Relaxed structures from a DFT study of the 180° domain wall on (10-10) in wurtzite Al0.667Gd0.333N

They can include metastable forms and reference structures, such as a clean host or a free molecule. Learned potentials proposed many of the starting structures, and made any amorphous part.

The alloy with the wall at one place (Al72Gd36N108), relaxed in r2SCAN+rVV10:
216
Lattice="10.4176 0 0 0 10.0715 0 -0.2218 1.5233 26.0858" pbc="T T T"
N 2.806 2.831 0.841
N 8.119 8.934 0.788
N 8.129 2.695 0.902
N 8.274 5.58 0.928
N 2.545 8.832 0.901
Gd 10.38 8.944 0.95
Al 4.679 2.541 1.033
Al 10.035 2.56 0.997
Al 4.683 5.747 1.145
Al 10.153 5.661 1.124
Al 4.502 9.035 1.059
N 2.807 5.795 1.256
Gd 7.354 0.716 1.669
N 4.934 0.742 1.813
N -0.005 0.931 1.817
Gd 2.295 0.868 1.831
Al 2.172 4.211 1.927
Al 7.485 4.165 1.857
N 0.28 4.069 1.966
N 5.486 4.089 1.985
Gd 7.41 7.293 2.015
N 5.085 7.433 1.988
Al 2.226 7.287 2.149
N 0.306 7.086 2.256
N 2.871 4.303 3.654
N 8.119 4.4 3.658
Al 4.742 4.187 3.845
Al 10.016 4.187 3.822
Al 4.731 7.24 3.889
N 2.466 0.483 4.015
N 7.681 0.458 4.027
Gd 10.046 0.572 3.992
N 2.809 7.365 4.017
Gd 4.837 0.539 4.055
Al 10.087 7.202 4.064
N 8.217 7.313 4.132
N 5.587 8.625 4.721
N 0.007 2.613 4.771
Gd 7.355 2.604 4.797
Al 2.219 5.672 4.754
N 5.485 5.673 4.794
Al 7.431 5.766 4.834
Al 7.433 8.809 4.885
Al 2.106 8.946 4.907
Gd 2.337 2.552 4.953
N 4.951 2.662 4.996
N 0.28 5.645 4.952
N 0.254 8.673 5.108
N 2.999 5.292 6.475
N 2.761 9.158 6.642
Al 4.878 5.482 6.724
N 7.954 5.59 6.69
Al 9.854 5.7 6.744
N 7.915 8.686 6.73
N 8.049 2.682 6.838
Gd 4.961 8.833 6.815
Al 9.866 8.773 6.838
Al 4.693 2.471 6.91
Gd 10.201 2.446 7.023
N 2.679 2.305 7.259
N 5.397 0.858 7.473
Gd 2.027 7.187 7.475
Gd 7.634 0.683 7.598
Al 2.151 0.465 7.696
Al 2.205 4.117 7.69
Al 7.36 4.106 7.714
N 0.311 4.444 7.743
Al 7.478 7.112 7.711
N 5.431 3.984 7.779
N 5.466 6.919 7.846
N 10.176 7.246 7.841
N 0.129 10.313 7.768
N 2.174 4.326 9.509
N 7.61 4.041 9.609
Al 0.288 4.25 9.61
N 7.549 7.108 9.626
N 2.033 7.54 9.618
N 2.341 10.421 9.578
Al 0.363 10.533 9.637
Gd 5.214 0.644 9.702
Al 5.668 4.054 9.719
Al 5.644 7.117 9.722
Al 0.166 7.368 9.739
N 7.453 0.872 9.77
N 10.155 2.357 10.099
Gd 2.777 2.436 10.356
Al 8.172 2.435 10.413
N 5.19 5.589 10.642
Al 8.144 5.574 10.575
Al 2.796 8.9 10.581
N 5.045 2.607 10.707
N 10.095 5.717 10.724
Gd 2.962 5.905 10.714
N 4.82 8.64 10.691
Gd 8.014 9.052 10.68
N 10.242 9.063 10.739
N 2.118 2.314 12.414
Al 5.712 2.395 12.444
N 7.777 2.377 12.447
N 7.514 5.407 12.364
N 2.253 8.794 12.402
Gd -0.063 2.266 12.456
Al 5.628 5.529 12.458
Al 0.279 5.751 12.648
Al 0.326 8.924 12.609
Al 5.407 8.971 12.567
N 2.131 5.805 12.764
N 7.254 9.254 12.77
N 5.065 10.844 13.337
N 5.155 3.939 13.361
N 4.928 7.24 13.396
Al 8.19 4.042 13.466
Al 2.88 7.343 13.475
Gd 7.974 7.271 13.479
N 10.191 7.375 13.53
Gd 2.827 10.669 13.5
Al 7.961 10.817 13.526
N 10.107 4.211 13.613
Gd 2.832 3.958 13.661
N 9.935 10.414 13.713
N 2.152 7.487 15.177
N 7.294 1.126 15.278
Al 5.432 7.291 15.279
Al 5.456 10.763 15.27
N 7.919 4.085 15.371
Al 0.303 7.438 15.368
Gd 5.643 3.818 15.509
Al 0.07 3.982 15.51
Al 0.188 10.735 15.509
N 2.004 0.908 15.561
N 7.336 7.108 15.566
N 1.96 3.768 15.737
N 5.047 9.048 15.896
N 4.733 5.759 16.132
Gd 8.004 9.157 16.222
Al 8.098 2.459 16.352
Al 8.255 5.682 16.351
N 10.228 5.789 16.385
N 9.956 2.226 16.458
Gd 2.525 5.72 16.528
N -0.045 9.054 16.499
Gd 2.711 9.148 16.458
N 4.575 1.945 16.582
Al 2.685 2.282 16.605
N 7.125 2.671 18.034
N 7.646 5.62 18.103
Gd 5.166 9.293 18.218
Al 0.251 2.326 18.266
Gd 5.392 5.614 18.259
Al 0.151 5.693 18.324
N 7.361 9.232 18.306
Al 5.23 2.344 18.38
Al 0.351 9.109 18.431
N 2.145 2.354 18.472
N 2.07 5.657 18.808
N 2.261 9.107 18.754
N 9.883 3.958 18.93
Al 7.987 4.077 19.044
N 10.193 7.409 19.127
N 4.631 7.411 19.237
N 4.636 3.82 19.378
Al 2.776 3.938 19.444
Gd 8 7.408 19.362
N -0.162 10.786 19.357
Gd 7.979 11.019 19.363
Al 2.743 7.375 19.513
Al 2.72 10.87 19.526
N 4.679 11.038 19.575
N 7.324 4.234 20.891
Gd 0.132 3.964 21.133
Al 5.293 3.957 21.156
N 2.37 3.886 21.303
Gd 5.231 7.461 21.347
Al 0.255 10.824 21.3
N 2.169 10.875 21.349
Gd 0.204 7.396 21.369
N 2.497 7.389 21.44
N 7.159 10.595 21.404
Al 5.278 10.847 21.364
N 7.613 7.391 21.67
N 4.664 5.44 22.058
Al 2.824 5.528 22.172
Al 7.973 5.593 22.174
Al 2.745 9.252 22.216
N 9.948 9.329 22.21
N 4.561 9.388 22.235
N 9.979 2.208 22.303
Al 2.864 2.354 22.328
Al 8.037 9.175 22.28
N 4.906 2.393 22.407
Gd 7.692 2.464 22.458
N 9.852 5.604 22.478
N 7.434 5.117 23.892
N 2.146 5.387 23.956
Al 0.169 9.305 23.977
N 2.047 9.343 23.958
Al 0.197 2.345 24.114
N 7.607 9.255 24.075
N 2.115 2.346 24.182
Al 0.238 5.467 24.164
Gd 5.254 5.499 24.2
Gd 5.357 9.192 24.309
Al 5.279 2.292 24.46
N 7.185 2.258 24.701
Gd 8.125 7.189 24.811
N 9.983 10.815 24.837
Al 2.602 10.769 25.036
Al 8.035 3.908 25.144
N 9.996 3.933 25.102
Al 2.69 3.951 25.061
N -0.033 7.316 25.139
Gd 2.385 7.392 25.119
Al 8.09 10.723 25.06
N 4.572 3.762 25.278
N 4.46 10.908 25.309
N 4.785 7.339 25.39

The alloy with the wall at one place (Al72Gd36N108), relaxed in r2SCAN+rVV10:
216
Lattice="10.4176 0 0 0 10.0715 0 -0.2218 1.5233 26.0858" pbc="T T T"
N 2.805 2.813 0.847
N 8.113 8.907 0.774
N 8.128 2.689 0.896
N 8.27 5.57 0.944
N 2.542 8.807 0.893
Gd 10.374 8.913 0.94
Al 4.676 2.526 1.035
Al 10.033 2.546 0.99
Al 10.15 5.643 1.133
Al 4.498 9.017 1.053
Al 4.682 5.736 1.153
N 2.808 5.781 1.259
Gd 7.353 0.701 1.642
N 4.937 0.722 1.796
Gd 2.283 0.842 1.817
N 10.4 0.905 1.795
Al 7.484 4.149 1.866
Al 2.175 4.195 1.928
N 0.282 4.05 1.967
N 5.487 4.073 1.989
Gd 7.411 7.283 2.033
N 5.086 7.425 2
Al 2.222 7.269 2.155
N 0.3 7.063 2.271
N 2.878 4.287 3.651
N 8.124 4.369 3.668
Al 4.745 4.162 3.845
Al 10.019 4.163 3.819
Al 4.73 7.217 3.9
N 2.475 0.431 3.99
N 7.653 0.423 4.012
Gd 4.847 0.494 4.026
Gd 10.016 0.545 3.971
N 2.805 7.343 4.012
Al 10.079 7.174 4.083
N 8.211 7.287 4.151
N 0.015 2.583 4.745
Gd 7.352 2.572 4.803
N 5.508 5.645 4.793
Al 2.22 5.656 4.754
N 5.576 8.594 4.763
Gd 2.346 2.499 4.911
Al 7.465 5.733 4.861
Al 7.428 8.778 4.917
Al 2.078 8.909 4.904
N 4.941 2.61 4.984
N 0.283 5.604 4.978
N 0.219 8.674 5.084
N 3.011 5.303 6.443
N 2.683 9.124 6.647
Al 4.902 5.474 6.689
N 8.015 5.566 6.727
N 8.067 2.632 6.84
Al 9.938 5.681 6.803
N 7.92 8.662 6.762
Gd 4.907 8.826 6.83
Al 9.872 8.766 6.834
Al 4.692 2.438 6.891
Gd 10.244 2.474 6.977
N 2.574 2.255 7.208
N 5.346 0.834 7.543
Gd 7.576 0.663 7.645
Gd 2.145 7.157 7.586
N 5.488 3.97 7.696
Al 2.299 4.098 7.688
Al 7.376 4.068 7.739
Al 7.431 7.081 7.748
Al 2.013 10.487 7.713
N 10.328 7.256 7.823
N 0.009 10.36 7.776
N 5.485 6.91 7.879
N 0.41 4.436 7.95
N 3.137 4.224 9.3
N 2.492 10.361 9.507
Al 9.988 0.579 9.636
N 7.954 4.025 9.566
Al 4.956 4.116 9.553
Al 9.882 4.14 9.622
N 8.002 7.053 9.572
N 2.962 7.506 9.606
Gd 4.756 0.578 9.687
Al 4.872 7.196 9.691
Al 9.87 7.2 9.664
N 8.054 0.855 9.801
N -0.018 2.384 10.242
Gd 2.207 2.384 10.179
Al 7.371 2.462 10.545
N 5.469 2.561 10.532
Al 7.382 5.552 10.549
Al 2.069 8.894 10.539
Gd 2.266 5.704 10.631
N -0.013 5.648 10.672
N 5.424 5.641 10.656
N 5.396 8.738 10.68
N 0 8.954 10.67
Gd 7.617 8.984 10.731
N 3 2.381 12.241
Al 4.91 2.442 12.326
N 8.059 5.35 12.312
N 2.773 8.754 12.302
Al 4.726 8.79 12.437
Gd 9.92 2.295 12.515
N 7.654 2.378 12.454
Al 9.942 5.585 12.518
Al 4.861 5.732 12.525
N 2.994 5.877 12.713
Al 10.016 9.089 12.663
N 8.134 9.404 12.912
N 5.349 4.024 13.319
Al 7.332 3.994 13.342
Al 2.085 7.35 13.342
N 5.183 10.718 13.289
Al 7.146 0.847 13.41
N -0.062 7.321 13.384
N 5.39 7.331 13.41
Gd 7.675 7.263 13.456
Gd 2.586 10.663 13.468
N 0.182 4.175 13.611
N 0.257 10.548 13.611
Gd 2.483 3.998 13.666
N 2.026 7.449 15.153
N 7.139 1.212 15.268
N 7.76 4.138 15.265
Al 5.463 7.363 15.314
Al 0.196 7.412 15.37
Al 5.327 10.784 15.37
Al 0.157 4 15.531
Al 0.313 10.793 15.494
Gd 5.475 3.845 15.565
N 7.411 7.211 15.614
N 2.126 0.932 15.675
N 2.06 3.812 15.89
N 4.982 9.064 15.941
N 4.764 5.856 16.177
Gd 8.018 9.298 16.159
Al 8.04 2.533 16.271
Al 8.207 5.683 16.314
N 9.939 2.274 16.395
N 10.182 5.761 16.367
N -0.063 9.108 16.446
Gd 2.676 9.083 16.449
Gd 2.559 5.797 16.56
N 4.58 1.955 16.678
Al 2.728 2.297 16.72
N 7.128 2.712 18.02
N 7.647 5.635 18.091
Gd 5.157 9.329 18.241
Al 0.237 2.35 18.261
Gd 5.404 5.641 18.302
Al 0.13 5.701 18.309
N 7.358 9.304 18.262
Al 5.25 2.368 18.428
Al 0.335 9.143 18.409
N 2.121 2.373 18.537
N 2.252 9.125 18.75
N 2.048 5.683 18.831
N 9.876 3.972 18.926
Al 7.986 4.1 19.039
N 10.183 7.438 19.078
N 4.626 7.44 19.259
Gd 7.994 7.463 19.295
N 10.242 10.804 19.339
N 4.625 3.844 19.395
Gd 7.97 11.058 19.358
Al 2.766 3.963 19.465
Al 2.738 7.397 19.53
Al 2.715 10.886 19.545
N 4.674 11.063 19.607
N 7.317 4.236 20.888
Gd 0.134 3.969 21.129
Al 5.285 3.969 21.172
N 2.369 3.902 21.324
Gd 0.183 7.4 21.332
Al 0.25 10.832 21.293
Gd 5.246 7.476 21.36
N 7.156 10.601 21.404
N 2.162 10.879 21.361
Al 5.276 10.855 21.384
N 2.48 7.403 21.45
N 7.631 7.398 21.617
N 4.661 5.458 22.067
Al 2.818 5.546 22.185
Al 7.976 5.604 22.158
Al 2.737 9.253 22.222
N 9.95 9.331 22.194
N 4.555 9.395 22.25
N 9.977 2.213 22.299
Al 2.858 2.362 22.336
Al 8.039 9.175 22.263
N 4.903 2.403 22.42
Gd 7.691 2.471 22.456
N 9.857 5.614 22.471
N 7.437 5.127 23.883
N 2.147 5.394 23.968
Al 0.164 9.311 23.961
N 2.038 9.344 23.96
Al 0.194 2.346 24.112
N 7.611 9.245 24.06
N 2.111 2.346 24.187
Al 0.237 5.472 24.163
Gd 5.253 5.5 24.208
Gd 5.361 9.19 24.316
Al 5.275 2.292 24.46
N 7.183 2.256 24.702
Gd 8.123 7.188 24.827
N 9.978 10.815 24.829
Al 8.089 10.716 25.048
Al 2.599 10.765 25.033
Al 8.034 3.912 25.137
N 9.993 3.933 25.095
Al 2.688 3.951 25.065
Gd 2.38 7.399 25.126
N -0.037 7.304 25.153
N 4.571 3.761 25.28
N 4.456 10.905 25.307
N 4.786 7.339 25.399

The alloy with the wall at one place (Al72Gd36N108), relaxed in r2SCAN+rVV10:
216
Lattice="10.4176 0 0 0 10.0715 0 -0.2218 1.5233 26.0858" pbc="T T T"
N 2.805 2.827 0.84
N 8.116 8.927 0.798
N 8.129 2.703 0.911
N 2.541 8.816 0.887
Al 4.677 2.54 1.025
Al 10.032 2.558 1
N 8.274 5.587 0.98
Gd 10.373 8.925 0.953
Al 4.498 9.026 1.044
Al 10.156 5.654 1.148
Al 4.682 5.75 1.144
N 2.808 5.793 1.255
Gd 7.352 0.718 1.656
N 4.935 0.734 1.789
N -0.014 0.918 1.805
Gd 2.284 0.855 1.805
Al 2.176 4.208 1.924
Al 7.482 4.162 1.88
N 0.283 4.059 1.981
N 5.486 4.086 1.984
Gd 7.404 7.303 2.045
N 5.079 7.437 1.996
Al 2.228 7.282 2.152
N 0.31 7.075 2.283
N 2.88 4.305 3.646
N 8.123 4.375 3.683
Al 4.747 4.179 3.834
Al 10.018 4.176 3.828
Al 4.731 7.233 3.893
N 7.66 0.444 4.023
N 2.473 0.453 3.98
Gd 4.844 0.514 4.017
Gd 10.022 0.562 3.977
N 2.808 7.361 4.015
Al 10.084 7.188 4.09
N 8.217 7.301 4.159
Al 2.221 5.67 4.748
N 5.583 8.612 4.744
N 0.014 2.599 4.756
Gd 7.354 2.586 4.823
N 5.51 5.663 4.784
Gd 2.345 2.519 4.902
Al 7.467 5.747 4.864
Al 7.435 8.798 4.915
Al 2.082 8.934 4.894
N 4.942 2.632 4.973
N 0.285 5.617 4.989
N 0.227 8.687 5.093
N 3.01 5.318 6.437
N 2.694 9.165 6.635
Al 4.901 5.492 6.672
N 8.016 5.582 6.732
Al 9.936 5.698 6.813
N 7.921 8.684 6.761
Al 9.869 8.785 6.836
Gd 4.916 8.851 6.808
Al 4.693 2.465 6.873
N 8.074 2.656 6.864
Gd 10.248 2.501 6.985
N 2.577 2.282 7.202
N 5.362 0.863 7.509
Gd 2.141 7.189 7.544
Gd 7.589 0.683 7.657
N 5.486 3.992 7.687
Al 2.296 4.123 7.687
Al 7.429 7.103 7.739
Al 2.01 10.519 7.7
Al 7.375 4.092 7.754
N 5.487 6.931 7.844
N 10.327 7.276 7.83
N 0.008 10.382 7.777
N 0.406 4.461 7.977
N 3.127 4.252 9.3
Al 4.945 4.134 9.535
N 2.472 10.398 9.499
Gd 4.743 0.611 9.633
Al 10.007 0.601 9.64
N 7.941 4.055 9.597
N 7.993 7.076 9.562
Al 4.864 7.218 9.635
N 2.958 7.536 9.559
Al 9.869 4.158 9.651
Al 9.858 7.213 9.666
N 8.08 0.89 9.814
Gd 2.218 2.418 10.192
N -0.006 2.408 10.269
N 5.452 2.569 10.512
Al 2.047 8.911 10.494
Al 7.352 2.479 10.553
Al 7.357 5.598 10.561
Gd 2.231 5.747 10.599
N 5.398 5.672 10.606
N 5.408 8.774 10.601
N -0.047 5.67 10.711
N 0.008 8.954 10.685
Gd 7.64 9.009 10.724
N 2.763 8.76 12.232
N 3.003 2.447 12.266
Al 4.934 2.476 12.329
Al 4.671 8.779 12.301
N 7.999 5.48 12.359
Al 4.8 5.697 12.446
Gd 9.864 2.203 12.511
N 7.649 2.384 12.46
Al 9.879 5.651 12.557
N 2.92 5.794 12.703
Al 10.071 9.025 12.739
N 8.19 9.356 12.89
N 5.434 4.08 13.192
N 5.244 7.344 13.289
Al 7.353 4.014 13.358
Al 2.149 7.359 13.371
Gd 2.56 10.685 13.4
N 5.282 10.831 13.371
Al 7.261 0.83 13.502
N 0.122 7.303 13.516
Gd 7.452 7.315 13.519
Gd 2.173 3.989 13.646
N -0.106 4.138 13.639
N 0.331 10.503 13.717
Al 4.715 7.492 15.086
N 2.825 7.578 15.069
N 8.119 1.097 15.226
Al 4.85 10.775 15.34
Gd 5.037 3.874 15.361
N 7.79 4.027 15.387
Al 9.979 10.857 15.421
Al 9.836 4.059 15.5
Al 10.017 7.256 15.484
N 3.003 1.041 15.591
N 8.195 7.096 15.567
N 2.861 3.914 15.784
N 5.291 9.069 15.864
N 5.37 5.994 16.035
Gd 7.623 9.146 16.239
Al 7.323 5.674 16.288
Gd 2.151 9.244 16.313
N 0.182 2.373 16.355
Al 7.397 2.379 16.399
N 0.139 5.652 16.387
N 5.54 1.966 16.541
Gd 2.402 5.859 16.495
N 10.26 9.142 16.47
Al 2.171 2.409 16.551
N 7.375 5.487 18.125
Gd 4.943 9.238 18.151
Al 0.204 2.361 18.316
N 7.353 2.511 18.316
Al 0.21 5.644 18.315
Gd 5.141 5.59 18.274
Al 0.262 9.105 18.446
N 7.171 9.068 18.382
Al 5.421 2.29 18.453
N 2.115 2.364 18.488
N 2.23 9.105 18.651
N 2.152 5.633 18.79
N 9.881 4.013 18.966
Al 7.978 4.05 19.117
N 10.185 7.368 19.078
Gd 7.946 7.264 19.299
N 4.543 7.401 19.271
N 4.673 3.727 19.41
N 10.245 10.78 19.358
Al 2.8 3.89 19.452
Al 2.681 7.373 19.518
Gd 7.96 10.784 19.457
Al 2.704 10.884 19.496
N 4.666 10.995 19.554
N 7.337 4.263 20.959
Gd 0.124 3.996 21.169
Al 5.306 3.967 21.18
N 2.363 3.894 21.304
Gd 5.25 7.494 21.323
Al 0.255 10.845 21.304
N 2.161 10.876 21.327
Gd 0.119 7.408 21.357
N 2.414 7.402 21.431
Al 5.236 10.844 21.371
N 7.101 10.587 21.506
N 7.634 7.401 21.64
N 4.65 5.473 22.033
Al 2.806 5.551 22.159
Al 7.962 5.61 22.208
Al 2.705 9.243 22.206
N 4.517 9.379 22.239
N 9.924 9.355 22.204
N 9.983 2.22 22.308
Al 2.854 2.363 22.326
Al 8.018 9.162 22.311
N 4.884 2.4 22.415
Gd 7.689 2.464 22.464
N 9.841 5.63 22.519
N 7.408 5.143 23.924
N 2.014 9.356 23.949
N 2.149 5.402 23.958
Al 0.145 9.336 23.967
Al 0.19 2.358 24.123
N 7.619 9.232 24.11
N 2.106 2.353 24.182
Al 0.238 5.485 24.193
Gd 5.224 5.518 24.188
Gd 5.361 9.198 24.294
Al 5.268 2.298 24.456
N 7.176 2.261 24.714
N 9.968 10.832 24.844
Gd 8.116 7.18 24.868
Al 2.594 10.771 25.025
N 9.988 3.94 25.109
Al 2.687 3.959 25.057
Gd 2.374 7.414 25.121
Al 8.081 10.725 25.07
Al 8.022 3.918 25.152
N -0.036 7.294 25.187
N 4.568 3.771 25.271
N 4.452 10.906 25.297
N 4.784 7.357 25.392
